Relaxed structures from a DFT study of the etch step (*Si)2(*SiH)Si(NH2) + HF(g) + H2O(g) → (*Si)(*SiH)SiF(NH2) + *SiH + H2O(g) (HF breaking the Si-Si back bond, with H2O as the proton's relay) on Si(100)-(2×1), with one NH2 and one H on each dimer, and every NH2 on the same side of the row

They can include metastable forms, forms that only their symmetry keeps from distorting, and reference structures, such as a clean host or a free molecule. Many lattices were held, and may come from another functional. Learned potentials proposed many of the starting structures, and made any amorphous part.

A slab (1 F, 31 H, 4 N, 1 O and 56 Si atoms), relaxed in r2SCAN+rVV10 with the first 32 atoms held:
93
Lattice="10.8715 0 0 0 10.8715 0 0 0 25" pbc="T T F"
H 0.806 0.806 6.005
H 6.239 0.804 6
H 1.912 1.912 6.005
H 7.35 1.914 6
H 3.524 3.524 6.005
H 8.957 3.522 6
H 4.63 4.63 6.005
H 10.068 4.632 6
H 0.804 6.239 6
H 6.242 6.242 6.005
H 7.348 7.348 6.005
H 1.914 7.35 6
H 3.522 8.957 6
H 8.959 8.959 6.005
H 4.632 10.068 6
H 10.066 10.066 6.005
Si 0 0 6.928
Si 5.436 0 6.928
Si 2.718 2.718 6.928
Si 8.154 2.718 6.928
Si 0 5.436 6.928
Si 5.436 5.436 6.928
Si 2.718 8.154 6.928
Si 8.154 8.154 6.928
Si 4.077 1.359 8.287
Si 9.513 1.359 8.287
Si 1.359 4.077 8.287
Si 6.795 4.077 8.287
Si 4.077 6.795 8.287
Si 9.513 6.795 8.287
Si 1.359 9.513 8.287
Si 6.795 9.513 8.287
Si 8.132 0.021 9.639
Si 5.453 2.697 9.642
Si 10.851 2.743 9.643
Si 8.18 5.415 9.643
Si 2.691 5.459 9.642
Si 0.021 8.127 9.643
Si 5.414 8.176 9.64
Si 2.741 10.852 9.643
Si 1.364 1.368 10.922
Si 4.066 4.075 10.919
Si 6.798 6.798 10.916
Si 9.509 9.507 10.917
Si 6.797 1.36 11.069
Si 9.527 4.087 11.082
Si 1.351 6.787 11.083
Si 4.073 9.506 11.076
Si 5.435 5.434 12.218
Si 8.154 8.153 12.246
Si 0.012 10.86 12.221
Si 2.707 2.731 12.259
Si 8.167 2.72 12.458
Si 0.012 5.428 12.513
Si 2.716 8.136 12.471
Si 5.446 10.862 12.46
Si 9.598 1.286 13.693
Si 4.018 1.417 13.7
Si 6.733 4.146 13.694
Si 4.155 6.715 13.709
Si 9.44 6.873 13.744
Si 6.877 9.456 13.729
Si 1.285 9.567 13.714
Si 1.453 4.018 13.798
Si 2.229 0.486 14.904
Si 0.51 2.18 14.946
Si 4.961 3.198 14.903
Si 7.599 5.965 14.904
Si 3.3 4.934 15.007
Si 5.912 7.69 14.951
Si 10.36 8.675 14.954
Si 8.675 10.401 14.958
H 2.591 0.131 16.315
H 5.35 2.82 16.302
H 7.885 5.583 16.327
H 10.728 8.322 16.355
N 8.399 0.091 16.594
N 10.858 2.497 16.612
N 5.572 8.15 16.59
H 7.688 0.807 16.698
N 3.194 5.358 16.676
H 5.192 9.077 16.736
H 10.13 1.839 16.898
H 9.47 5.389 16.987
H 2.485 6.001 17.026
H 10.435 4.152 17.086
H 5.036 7.48 17.132
H 0.741 2.408 17.288
H 8.234 10.244 17.291
H 3.35 4.626 17.356
O 10.24 5.054 17.465
H 0.396 6.076 17.77
F 1.074 6.754 17.977

A slab (1 F, 31 H, 4 N, 1 O and 56 Si atoms), relaxed in r2SCAN+rVV10 with the first 32 atoms held:
93
Lattice="10.8715 0 0 0 10.8715 0 0 0 25" pbc="T T F"
H 0.806 0.806 6.005
H 6.239 0.804 6
H 1.912 1.912 6.005
H 7.35 1.914 6
H 3.524 3.524 6.005
H 8.957 3.522 6
H 4.63 4.63 6.005
H 10.068 4.632 6
H 0.804 6.239 6
H 6.242 6.242 6.005
H 7.348 7.348 6.005
H 1.914 7.35 6
H 3.522 8.957 6
H 8.959 8.959 6.005
H 4.632 10.068 6
H 10.066 10.066 6.005
Si 0 0 6.928
Si 5.436 0 6.928
Si 2.718 2.718 6.928
Si 8.154 2.718 6.928
Si 0 5.436 6.928
Si 5.436 5.436 6.928
Si 2.718 8.154 6.928
Si 8.154 8.154 6.928
Si 4.077 1.359 8.287
Si 9.513 1.359 8.287
Si 1.359 4.077 8.287
Si 6.795 4.077 8.287
Si 4.077 6.795 8.287
Si 9.513 6.795 8.287
Si 1.359 9.513 8.287
Si 6.795 9.513 8.287
Si 8.13 0.029 9.638
Si 5.45 2.713 9.646
Si 10.855 2.736 9.634
Si 8.147 5.426 9.633
Si 2.7 5.461 9.646
Si 0.041 8.125 9.638
Si 2.749 10.829 9.649
Si 5.411 8.172 9.652
Si 1.372 1.352 10.906
Si 4.079 4.099 10.944
Si 6.771 6.786 10.948
Si 9.531 9.515 10.886
Si 9.481 4.076 11.026
Si 6.787 1.372 11.068
Si 1.374 6.79 11.094
Si 4.069 9.477 11.114
Si 2.715 2.723 12.229
Si 8.174 8.167 12.194
Si 0.026 10.854 12.213
Si 5.424 5.434 12.319
Si 10.816 5.43 12.407
Si 5.428 0.017 12.458
Si 8.177 2.715 12.454
Si 2.739 8.092 12.568
Si 1.313 3.968 13.628
Si 6.945 9.519 13.644
Si 9.64 1.307 13.675
Si 3.997 1.448 13.719
Si 6.787 4.147 13.739
Si 9.464 6.895 13.686
Si 1.312 9.595 13.729
Si 4.243 6.734 13.905
H 2.246 4.92 14.29
Si 2.205 0.532 14.944
Si 7.688 6.002 14.913
Si 6.064 7.812 14.949
Si 10.362 8.7 14.908
Si 8.694 10.441 14.924
Si 0.486 2.24 14.997
Si 5.096 3.094 14.999
Si 4.057 5.127 15.715
H 2.598 0.144 16.334
H 5.653 2.494 16.256
H 8.077 5.642 16.316
H 10.707 8.326 16.319
F 2.642 5.014 16.509
N 5.839 8.463 16.547
N 8.362 0.066 16.557
N 0.04 2.674 16.588
H 5.502 9.417 16.592
H 7.904 0.963 16.672
H 10.428 6.335 16.732
H 10.718 3.643 16.831
H 0.902 5.631 16.95
H 6.011 5.515 17.068
N 5.005 5.634 17.08
O 10.827 5.552 17.127
H 10.402 2.01 17.155
H 5.329 7.866 17.19
H 7.913 10.249 17.151
H 4.64 5.32 17.972

A slab (1 F, 31 H, 4 N, 1 O and 56 Si atoms), relaxed in r2SCAN+rVV10 with the first 32 atoms held:
93
Lattice="10.8715 0 0 0 10.8715 0 0 0 25" pbc="T T F"
H 0.806 0.806 6.005
H 6.239 0.804 6
H 1.912 1.912 6.005
H 7.35 1.914 6
H 3.524 3.524 6.005
H 8.957 3.522 6
H 4.63 4.63 6.005
H 10.068 4.632 6
H 0.804 6.239 6
H 6.242 6.242 6.005
H 7.348 7.348 6.005
H 1.914 7.35 6
H 3.522 8.957 6
H 8.959 8.959 6.005
H 4.632 10.068 6
H 10.066 10.066 6.005
Si 0 0 6.928
Si 5.436 0 6.928
Si 2.718 2.718 6.928
Si 8.154 2.718 6.928
Si 0 5.436 6.928
Si 5.436 5.436 6.928
Si 2.718 8.154 6.928
Si 8.154 8.154 6.928
Si 4.077 1.359 8.287
Si 9.513 1.359 8.287
Si 1.359 4.077 8.287
Si 6.795 4.077 8.287
Si 4.077 6.795 8.287
Si 9.513 6.795 8.287
Si 1.359 9.513 8.287
Si 6.795 9.513 8.287
Si 8.13 0.028 9.639
Si 5.459 2.698 9.644
Si 10.844 2.741 9.639
Si 8.173 5.413 9.644
Si 2.7 5.458 9.641
Si 0.025 8.133 9.643
Si 5.414 8.171 9.641
Si 2.739 10.846 9.643
Si 1.35 1.357 10.911
Si 4.085 4.085 10.924
Si 6.787 6.787 10.924
Si 9.513 9.521 10.911
Si 6.799 1.364 11.08
Si 9.507 4.073 11.08
Si 1.369 6.797 11.076
Si 4.075 9.502 11.077
Si 2.715 2.714 12.214
Si 8.157 8.157 12.215
Si 0.002 10.869 12.241
Si 5.445 5.426 12.266
Si 8.155 2.717 12.494
Si 0.008 5.433 12.459
Si 2.737 8.135 12.492
Si 5.439 10.864 12.459
Si 9.588 1.284 13.739
Si 4.003 1.424 13.685
Si 1.44 4.008 13.705
Si 9.448 6.869 13.685
Si 6.864 9.432 13.706
Si 1.296 9.576 13.717
Si 6.735 4.138 13.763
Si 4.163 6.709 13.769
Si 2.214 0.511 14.91
Si 0.51 2.233 14.941
Si 4.927 3.183 14.931
Si 7.689 5.946 14.93
Si 10.361 8.658 14.911
Si 8.639 10.363 14.942
Si 3.227 4.885 14.976
Si 5.986 7.644 14.977
H 2.591 0.151 16.317
H 5.216 2.725 16.318
H 8.147 5.659 16.317
H 10.721 8.281 16.317
N 0.062 2.789 16.56
N 2.761 5.111 16.647
N 5.761 8.109 16.648
N 8.084 10.814 16.559
H 7.85 1.923 16.703
O 7.991 2.892 16.749
H 8.962 3.026 16.704
H 0.676 3.537 16.882
H 2.199 5.925 16.867
H 4.947 8.671 16.87
H 7.337 10.2 16.885
H 0.084 2.065 17.272
H 3.519 5.035 17.318
H 5.838 7.352 17.32
H 8.809 10.796 17.271
H 6.971 3.91 17.384
F 6.327 4.55 17.721

A slab (1 F, 31 H, 4 N, 1 O and 56 Si atoms), relaxed in r2SCAN+rVV10 with the first 32 atoms held:
93
Lattice="10.8715 0 0 0 10.8715 0 0 0 25" pbc="T T F"
H 0.806 0.806 6.005
H 6.239 0.804 6
H 1.912 1.912 6.005
H 7.35 1.914 6
H 3.524 3.524 6.005
H 8.957 3.522 6
H 4.63 4.63 6.005
H 10.068 4.632 6
H 0.804 6.239 6
H 6.242 6.242 6.005
H 7.348 7.348 6.005
H 1.914 7.35 6
H 3.522 8.957 6
H 8.959 8.959 6.005
H 4.632 10.068 6
H 10.066 10.066 6.005
Si 0 0 6.928
Si 5.436 0 6.928
Si 2.718 2.718 6.928
Si 8.154 2.718 6.928
Si 0 5.436 6.928
Si 5.436 5.436 6.928
Si 2.718 8.154 6.928
Si 8.154 8.154 6.928
Si 4.077 1.359 8.287
Si 9.513 1.359 8.287
Si 1.359 4.077 8.287
Si 6.795 4.077 8.287
Si 4.077 6.795 8.287
Si 9.513 6.795 8.287
Si 1.359 9.513 8.287
Si 6.795 9.513 8.287
Si 8.133 0.024 9.639
Si 5.458 2.699 9.645
Si 10.844 2.742 9.638
Si 8.174 5.415 9.645
Si 2.697 5.46 9.641
Si 0.025 8.13 9.644
Si 5.413 8.173 9.64
Si 2.739 10.848 9.643
Si 1.351 1.361 10.91
Si 4.075 4.081 10.922
Si 6.791 6.796 10.924
Si 9.513 9.517 10.915
Si 6.8 1.359 11.076
Si 9.516 4.08 11.079
Si 1.366 6.794 11.082
Si 4.074 9.501 11.076
Si 2.702 2.722 12.223
Si 5.426 5.446 12.25
Si 8.157 8.159 12.231
Si 0.006 10.868 12.236
Si 8.165 2.714 12.478
Si 0.015 5.428 12.476
Si 2.732 8.136 12.491
Si 5.441 10.859 12.457
Si 9.601 1.287 13.733
Si 3.997 1.413 13.671
Si 1.426 3.991 13.739
Si 6.723 4.143 13.716
Si 9.453 6.869 13.702
Si 6.865 9.439 13.723
Si 1.294 9.578 13.718
Si 4.152 6.712 13.773
Si 2.226 0.503 14.917
Si 4.919 3.183 14.894
Si 7.67 5.944 14.919
Si 10.359 8.668 14.922
Si 8.644 10.383 14.949
Si 0.505 2.197 14.996
Si 3.226 4.881 14.982
Si 5.972 7.65 14.981
H 7.784 3.191 16.057
H 2.629 0.125 16.309
H 5.231 2.744 16.282
H 8.076 5.589 16.312
H 10.725 8.297 16.327
N 8.138 0.012 16.572
N 0.051 2.466 16.64
N 2.836 5.056 16.666
N 5.761 8.107 16.653
H 7.757 1.85 16.834
H 9.982 2.783 16.856
H 2.157 5.75 16.95
H 4.978 8.711 16.875
O 7.861 2.831 16.953
H 7.476 10.227 16.984
H 8.924 0.102 17.214
H 0.731 2.925 17.235
H 3.612 5.03 17.319
H 5.8 7.349 17.326
H 6.758 3.817 17.671
F 6.15 4.499 17.963

A slab (1 F, 31 H, 4 N, 1 O and 56 Si atoms), relaxed in r2SCAN+rVV10 with the first 32 atoms held:
93
Lattice="10.8715 0 0 0 10.8715 0 0 0 25" pbc="T T F"
H 0.806 0.806 6.005
H 6.239 0.804 6
H 1.912 1.912 6.005
H 7.35 1.914 6
H 3.524 3.524 6.005
H 8.957 3.522 6
H 4.63 4.63 6.005
H 10.068 4.632 6
H 0.804 6.239 6
H 6.242 6.242 6.005
H 7.348 7.348 6.005
H 1.914 7.35 6
H 3.522 8.957 6
H 8.959 8.959 6.005
H 4.632 10.068 6
H 10.066 10.066 6.005
Si 0 0 6.928
Si 5.436 0 6.928
Si 2.718 2.718 6.928
Si 8.154 2.718 6.928
Si 0 5.436 6.928
Si 5.436 5.436 6.928
Si 2.718 8.154 6.928
Si 8.154 8.154 6.928
Si 4.077 1.359 8.287
Si 9.513 1.359 8.287
Si 1.359 4.077 8.287
Si 6.795 4.077 8.287
Si 4.077 6.795 8.287
Si 9.513 6.795 8.287
Si 1.359 9.513 8.287
Si 6.795 9.513 8.287
Si 8.132 0.02 9.641
Si 5.454 2.693 9.64
Si 10.851 2.741 9.64
Si 8.178 5.417 9.643
Si 2.693 5.462 9.64
Si 0.017 8.133 9.643
Si 5.414 8.176 9.642
Si 2.744 10.85 9.644
Si 1.364 1.364 10.918
Si 4.07 4.075 10.912
Si 6.797 6.801 10.921
Si 9.504 9.509 10.926
Si 6.789 1.351 11.072
Si 9.522 4.083 11.076
Si 1.359 6.8 11.077
Si 4.079 9.508 11.081
Si 2.711 2.731 12.243
Si 5.443 5.423 12.219
Si 0.014 10.859 12.225
Si 8.143 8.16 12.261
Si 8.16 2.708 12.448
Si 0.015 5.44 12.48
Si 2.722 8.15 12.481
Si 5.443 10.855 12.484
Si 9.584 1.279 13.682
Si 4.008 1.426 13.702
Si 6.745 4.138 13.695
Si 4.151 6.698 13.705
Si 9.453 6.87 13.721
Si 1.297 9.587 13.735
Si 1.446 4.029 13.751
Si 6.864 9.445 13.781
Si 2.173 0.571 14.894
Si 0.437 2.267 14.933
Si 4.961 3.202 14.9
Si 7.663 5.927 14.912
Si 5.929 7.607 14.941
Si 10.372 8.662 14.942
Si 3.279 4.917 14.991
Si 8.694 10.389 14.972
H 2.546 0.293 16.321
H 5.333 2.826 16.304
H 8.006 5.56 16.32
H 10.729 8.3 16.347
N 10.707 2.744 16.476
N 8.475 0.027 16.627
N 5.363 7.888 16.599
N 3.142 5.323 16.669
H 7.726 0.675 16.837
H 10.162 2.072 17.002
H 2.425 5.96 17.018
H 4.99 7.015 16.979
H 0.369 3.355 17.079
H 6.079 8.224 17.236
H 3.885 8.68 17.175
H 2.714 9.717 17.158
H 3.277 4.571 17.333
H 8.542 10.2 17.355
O 3.074 8.979 17.671
H 2.078 7.918 17.91
F 1.441 7.178 18.045

A slab (1 F, 31 H, 4 N, 1 O and 56 Si atoms), relaxed in r2SCAN+rVV10 with the first 32 atoms held:
93
Lattice="10.8715 0 0 0 10.8715 0 0 0 25" pbc="T T F"
H 0.806 0.806 6.005
H 6.239 0.804 6
H 1.912 1.912 6.005
H 7.35 1.914 6
H 3.524 3.524 6.005
H 8.957 3.522 6
H 4.63 4.63 6.005
H 10.068 4.632 6
H 0.804 6.239 6
H 6.242 6.242 6.005
H 7.348 7.348 6.005
H 1.914 7.35 6
H 3.522 8.957 6
H 8.959 8.959 6.005
H 4.632 10.068 6
H 10.066 10.066 6.005
Si 0 0 6.928
Si 5.436 0 6.928
Si 2.718 2.718 6.928
Si 8.154 2.718 6.928
Si 0 5.436 6.928
Si 5.436 5.436 6.928
Si 2.718 8.154 6.928
Si 8.154 8.154 6.928
Si 4.077 1.359 8.287
Si 9.513 1.359 8.287
Si 1.359 4.077 8.287
Si 6.795 4.077 8.287
Si 4.077 6.795 8.287
Si 9.513 6.795 8.287
Si 1.359 9.513 8.287
Si 6.795 9.513 8.287
Si 8.131 0.022 9.641
Si 5.454 2.697 9.643
Si 10.85 2.743 9.64
Si 8.177 5.416 9.641
Si 2.695 5.459 9.644
Si 0.022 8.129 9.642
Si 5.411 8.176 9.641
Si 2.74 10.85 9.641
Si 1.36 1.364 10.916
Si 4.072 4.077 10.925
Si 6.795 6.797 10.916
Si 9.51 9.509 10.916
Si 6.792 1.358 11.075
Si 9.52 4.086 11.076
Si 1.361 6.796 11.082
Si 4.071 9.507 11.076
Si 2.716 2.716 12.247
Si 5.441 5.437 12.234
Si 8.149 8.155 12.239
Si 0.012 10.86 12.223
Si 8.164 2.719 12.458
Si 0.01 5.437 12.488
Si 2.719 8.147 12.486
Si 5.436 10.857 12.467
Si 9.597 1.288 13.686
Si 4.001 1.405 13.711
Si 6.743 4.148 13.706
Si 4.165 6.727 13.733
Si 9.444 6.873 13.725
Si 6.858 9.438 13.727
Si 1.294 9.59 13.73
Si 1.432 4.002 13.751
Si 2.202 0.518 14.944
Si 4.952 3.196 14.89
Si 3.263 4.912 14.936
Si 7.656 5.939 14.932
Si 10.333 8.702 14.913
Si 8.64 10.417 14.939
Si 0.467 2.225 14.962
Si 5.957 7.648 14.99
H 2.583 0.139 16.338
H 5.306 2.851 16.307
H 8.022 5.565 16.336
H 10.667 8.39 16.338
N 10.729 2.715 16.508
N 8.344 0.088 16.57
N 2.936 5.344 16.625
H 7.852 0.971 16.652
N 5.655 8.042 16.653
H 3.421 6.193 16.914
H 4.779 8.479 16.919
H 10.239 2.011 17.049
H 0.424 3.295 17.112
H 7.901 10.288 17.189
H 3.188 4.613 17.284
H 1.428 5.996 17.328
H 0.148 6.894 17.392
H 5.918 7.362 17.353
F 2.781 8.225 17.739
O 0.901 6.598 17.919
H 1.977 7.682 17.875

A slab (1 F, 29 H, 4 N and 56 Si atoms), relaxed in r2SCAN+rVV10 with the first 32 atoms held:
90
Lattice="10.8715 0 0 0 10.8715 0 0 0 25" pbc="T T F"
H 0.806 0.806 6.005
H 6.239 0.804 6
H 1.912 1.912 6.005
H 7.35 1.914 6
H 3.524 3.524 6.005
H 8.957 3.522 6
H 4.63 4.63 6.005
H 10.068 4.632 6
H 0.804 6.239 6
H 6.242 6.242 6.005
H 7.348 7.348 6.005
H 1.914 7.35 6
H 3.522 8.957 6
H 8.959 8.959 6.005
H 4.632 10.068 6
H 10.066 10.066 6.005
Si 0 0 6.928
Si 5.436 0 6.928
Si 2.718 2.718 6.928
Si 8.154 2.718 6.928
Si 0 5.436 6.928
Si 5.436 5.436 6.928
Si 2.718 8.154 6.928
Si 8.154 8.154 6.928
Si 4.077 1.359 8.287
Si 9.513 1.359 8.287
Si 1.359 4.077 8.287
Si 6.795 4.077 8.287
Si 4.077 6.795 8.287
Si 9.513 6.795 8.287
Si 1.359 9.513 8.287
Si 6.795 9.513 8.287
Si 2.73 0.003 9.635
Si 8.128 0.024 9.64
Si 5.444 2.698 9.646
Si 8.197 5.404 9.644
Si 2.692 5.454 9.644
Si 0.023 8.118 9.639
Si 5.417 8.174 9.635
Si 10.854 2.742 9.653
Si 1.368 1.379 10.947
Si 4.051 4.065 10.935
Si 6.812 6.789 10.899
Si 9.509 9.5 10.901
Si 4.079 9.542 11.037
Si 6.789 1.365 11.073
Si 9.537 4.082 11.111
Si 1.354 6.778 11.086
Si 5.452 5.42 12.197
Si 8.166 8.135 12.228
Si 10.868 10.853 12.209
Si 2.716 2.727 12.316
Si 2.707 8.2 12.406
Si 8.14 2.723 12.474
Si 5.438 10.861 12.463
Si 0.039 5.421 12.554
Si 4.225 6.841 13.572
Si 9.547 1.241 13.669
Si 4.014 1.388 13.746
Si 6.704 4.158 13.725
Si 9.434 6.858 13.741
Si 6.871 9.426 13.699
Si 1.278 9.576 13.704
Si 1.409 3.939 13.873
H 3.322 5.861 14.272
Si 2.185 0.479 14.933
Si 7.628 5.943 14.948
Si 10.353 8.664 14.934
Si 8.641 10.367 14.942
Si 0.392 2.121 14.976
Si 5.017 3.116 14.995
Si 5.948 7.674 14.961
Si 3.029 4.322 15.621
H 2.55 0.064 16.324
H 5.586 2.601 16.284
H 7.984 5.571 16.35
H 2.952 6.642 16.288
H 10.737 8.306 16.335
N 10.612 2.48 16.537
N 8.311 0.042 16.57
H 7.663 0.82 16.641
N 3.086 5.709 16.647
N 5.595 8.174 16.587
H 5.128 9.063 16.713
F 2.556 3.242 16.77
H 9.971 1.781 16.902
H 5.178 7.477 17.194
H 8.02 10.194 17.224
H 0.392 2.775 17.252
H 2.633 5.592 17.544

A slab (1 F, 29 H, 4 N and 56 Si atoms), relaxed in r2SCAN+rVV10 with the first 32 atoms held:
90
Lattice="10.8715 0 0 0 10.8715 0 0 0 25" pbc="T T F"
H 0.806 0.806 6.005
H 6.239 0.804 6
H 1.912 1.912 6.005
H 7.35 1.914 6
H 3.524 3.524 6.005
H 8.957 3.522 6
H 4.63 4.63 6.005
H 10.068 4.632 6
H 0.804 6.239 6
H 6.242 6.242 6.005
H 7.348 7.348 6.005
H 1.914 7.35 6
H 3.522 8.957 6
H 8.959 8.959 6.005
H 4.632 10.068 6
H 10.066 10.066 6.005
Si 0 0 6.928
Si 5.436 0 6.928
Si 2.718 2.718 6.928
Si 8.154 2.718 6.928
Si 0 5.436 6.928
Si 5.436 5.436 6.928
Si 2.718 8.154 6.928
Si 8.154 8.154 6.928
Si 4.077 1.359 8.287
Si 9.513 1.359 8.287
Si 1.359 4.077 8.287
Si 6.795 4.077 8.287
Si 4.077 6.795 8.287
Si 9.513 6.795 8.287
Si 1.359 9.513 8.287
Si 6.795 9.513 8.287
Si 2.73 0.004 9.635
Si 8.128 0.024 9.64
Si 5.445 2.698 9.643
Si 8.196 5.406 9.648
Si 2.692 5.454 9.644
Si 0.022 8.118 9.638
Si 5.418 8.171 9.635
Si 10.854 2.743 9.654
Si 1.368 1.381 10.948
Si 4.049 4.061 10.932
Si 6.807 6.787 10.907
Si 9.508 9.499 10.899
Si 4.081 9.539 11.031
Si 6.788 1.367 11.071
Si 9.542 4.085 11.113
Si 1.351 6.778 11.086
Si 5.442 5.413 12.204
Si 8.163 8.138 12.232
Si 10.868 10.853 12.205
Si 2.717 2.729 12.319
Si 2.703 8.206 12.4
Si 8.141 2.727 12.469
Si 5.441 10.855 12.455
Si 0.046 5.42 12.563
Si 4.204 6.837 13.568
Si 9.55 1.248 13.66
Si 4.013 1.372 13.735
Si 6.697 4.149 13.729
Si 9.433 6.86 13.744
Si 6.873 9.434 13.704
Si 1.275 9.577 13.702
Si 1.432 3.951 13.889
H 3.316 5.909 14.343
Si 2.179 0.479 14.93
Si 7.621 5.945 14.945
Si 5.928 7.663 14.933
Si 10.355 8.665 14.934
Si 8.652 10.372 14.934
Si 0.391 2.133 14.968
Si 5.03 3.074 14.995
Si 3.054 4.277 15.661
H 2.552 0.062 16.319
H 5.617 2.543 16.271
H 10.728 8.319 16.34
H 7.961 5.595 16.359
N 10.581 2.494 16.514
N 8.342 0.033 16.574
H 3.723 6.425 16.579
N 5.35 7.973 16.556
H 7.567 0.678 16.695
N 3.113 5.626 16.71
H 4.797 8.81 16.697
F 2.515 3.169 16.751
H 9.913 1.81 16.858
H 0.339 2.792 17.247
H 6.012 7.874 17.315
H 8.284 10.185 17.283
H 3.021 5.398 17.691

A slab (1 F, 29 H, 4 N and 56 Si atoms), relaxed in r2SCAN+rVV10 with the first 32 atoms held:
90
Lattice="10.8715 0 0 0 10.8715 0 0 0 25" pbc="T T F"
H 0.806 0.806 6.005
H 6.239 0.804 6
H 1.912 1.912 6.005
H 7.35 1.914 6
H 3.524 3.524 6.005
H 8.957 3.522 6
H 4.63 4.63 6.005
H 10.068 4.632 6
H 0.804 6.239 6
H 6.242 6.242 6.005
H 7.348 7.348 6.005
H 1.914 7.35 6
H 3.522 8.957 6
H 8.959 8.959 6.005
H 4.632 10.068 6
H 10.066 10.066 6.005
Si 0 0 6.928
Si 5.436 0 6.928
Si 2.718 2.718 6.928
Si 8.154 2.718 6.928
Si 0 5.436 6.928
Si 5.436 5.436 6.928
Si 2.718 8.154 6.928
Si 8.154 8.154 6.928
Si 4.077 1.359 8.287
Si 9.513 1.359 8.287
Si 1.359 4.077 8.287
Si 6.795 4.077 8.287
Si 4.077 6.795 8.287
Si 9.513 6.795 8.287
Si 1.359 9.513 8.287
Si 6.795 9.513 8.287
Si 2.729 0.013 9.631
Si 8.125 0.023 9.64
Si 5.44 2.697 9.644
Si 2.692 5.453 9.647
Si 0.021 8.112 9.638
Si 5.42 8.171 9.633
Si 10.856 2.743 9.653
Si 8.202 5.406 9.652
Si 4.048 4.06 10.937
Si 6.808 6.785 10.907
Si 9.501 9.49 10.895
Si 1.369 1.386 10.952
Si 4.086 9.556 11.015
Si 6.78 1.364 11.071
Si 9.556 4.084 11.119
Si 1.359 6.784 11.09
Si 5.44 5.417 12.202
Si 8.159 8.134 12.239
Si 10.865 10.843 12.189
Si 2.72 2.729 12.336
Si 2.716 8.232 12.375
Si 8.138 2.725 12.454
Si 5.435 10.853 12.467
Si 0.067 5.419 12.581
Si 4.174 6.835 13.545
Si 9.527 1.223 13.629
Si 6.711 4.152 13.716
Si 9.431 6.848 13.742
Si 6.854 9.414 13.722
Si 1.278 9.579 13.69
Si 4.001 1.365 13.755
Si 1.45 3.941 13.939
H 3.199 5.938 14.213
Si 0.365 2.11 14.933
Si 7.604 5.956 14.935
Si 5.865 7.663 14.943
Si 10.365 8.653 14.917
Si 8.655 10.35 14.932
Si 2.155 0.474 14.957
Si 5.075 3.051 14.996
Si 3.099 4.149 15.729
H 5.681 2.483 16.25
H 2.494 0.037 16.343
H 7.966 5.571 16.338
H 10.74 8.316 16.327
F 3.333 5.596 16.434
N 5.23 8.169 16.467
N 8.4 0.005 16.586
N 10.666 2.495 16.555
H 10.199 3.392 16.635
H 7.617 0.627 16.75
H 10.042 1.778 16.923
H 4.592 7.545 16.943
N 2.622 3.078 16.965
H 5.813 8.67 17.122
H 1.653 2.859 17.192
H 8.417 10.161 17.303
H 3.294 2.628 17.567

A slab (1 F, 29 H, 4 N and 56 Si atoms), relaxed in r2SCAN+rVV10 with the first 32 atoms held:
90
Lattice="10.8715 0 0 0 10.8715 0 0 0 25" pbc="T T F"
H 0.806 0.806 6.005
H 6.239 0.804 6
H 1.912 1.912 6.005
H 7.35 1.914 6
H 3.524 3.524 6.005
H 8.957 3.522 6
H 4.63 4.63 6.005
H 10.068 4.632 6
H 0.804 6.239 6
H 6.242 6.242 6.005
H 7.348 7.348 6.005
H 1.914 7.35 6
H 3.522 8.957 6
H 8.959 8.959 6.005
H 4.632 10.068 6
H 10.066 10.066 6.005
Si 0 0 6.928
Si 5.436 0 6.928
Si 2.718 2.718 6.928
Si 8.154 2.718 6.928
Si 0 5.436 6.928
Si 5.436 5.436 6.928
Si 2.718 8.154 6.928
Si 8.154 8.154 6.928
Si 4.077 1.359 8.287
Si 9.513 1.359 8.287
Si 1.359 4.077 8.287
Si 6.795 4.077 8.287
Si 4.077 6.795 8.287
Si 9.513 6.795 8.287
Si 1.359 9.513 8.287
Si 6.795 9.513 8.287
Si 8.131 0.027 9.639
Si 5.456 2.71 9.643
Si 10.855 2.735 9.633
Si 8.143 5.428 9.633
Si 2.7 5.462 9.645
Si 0.038 8.13 9.638
Si 2.751 10.824 9.649
Si 5.411 8.171 9.654
Si 1.372 1.347 10.902
Si 4.088 4.101 10.934
Si 9.53 9.517 10.896
Si 9.476 4.073 11.02
Si 6.769 6.788 10.956
Si 6.789 1.368 11.069
Si 1.372 6.796 11.089
Si 4.072 9.474 11.119
Si 2.733 2.713 12.206
Si 8.175 8.165 12.206
Si 0.03 10.855 12.223
Si 5.424 5.428 12.324
Si 10.806 5.439 12.389
Si 5.434 0.013 12.464
Si 8.174 2.716 12.455
Si 2.734 8.093 12.572
Si 1.323 3.975 13.567
Si 9.626 1.302 13.686
Si 4.003 1.446 13.717
Si 6.791 4.147 13.743
Si 9.459 6.887 13.696
Si 6.941 9.51 13.663
Si 1.314 9.598 13.741
Si 4.216 6.71 13.91
H 2.246 4.932 14.235
Si 2.204 0.549 14.941
Si 0.485 2.27 14.946
Si 7.678 6 14.925
Si 6.018 7.806 14.944
Si 10.38 8.673 14.926
Si 8.714 10.412 14.939
Si 5.099 3.094 14.994
Si 3.988 5.089 15.717
H 2.578 0.188 16.343
H 5.65 2.488 16.253
H 8.067 5.638 16.328
H 10.719 8.293 16.333
N 10.787 2.832 16.474
F 2.57 4.848 16.467
N 5.584 8.498 16.462
N 8.426 0.03 16.59
H 7.747 0.76 16.765
H 6.07 9.308 16.813
H 0.521 3.432 17.02
H 10.286 2.176 17.06
N 4.875 5.645 17.106
H 5.887 5.651 17.073
H 5.159 7.925 17.18
H 8.373 10.188 17.305
H 4.571 5.227 17.978
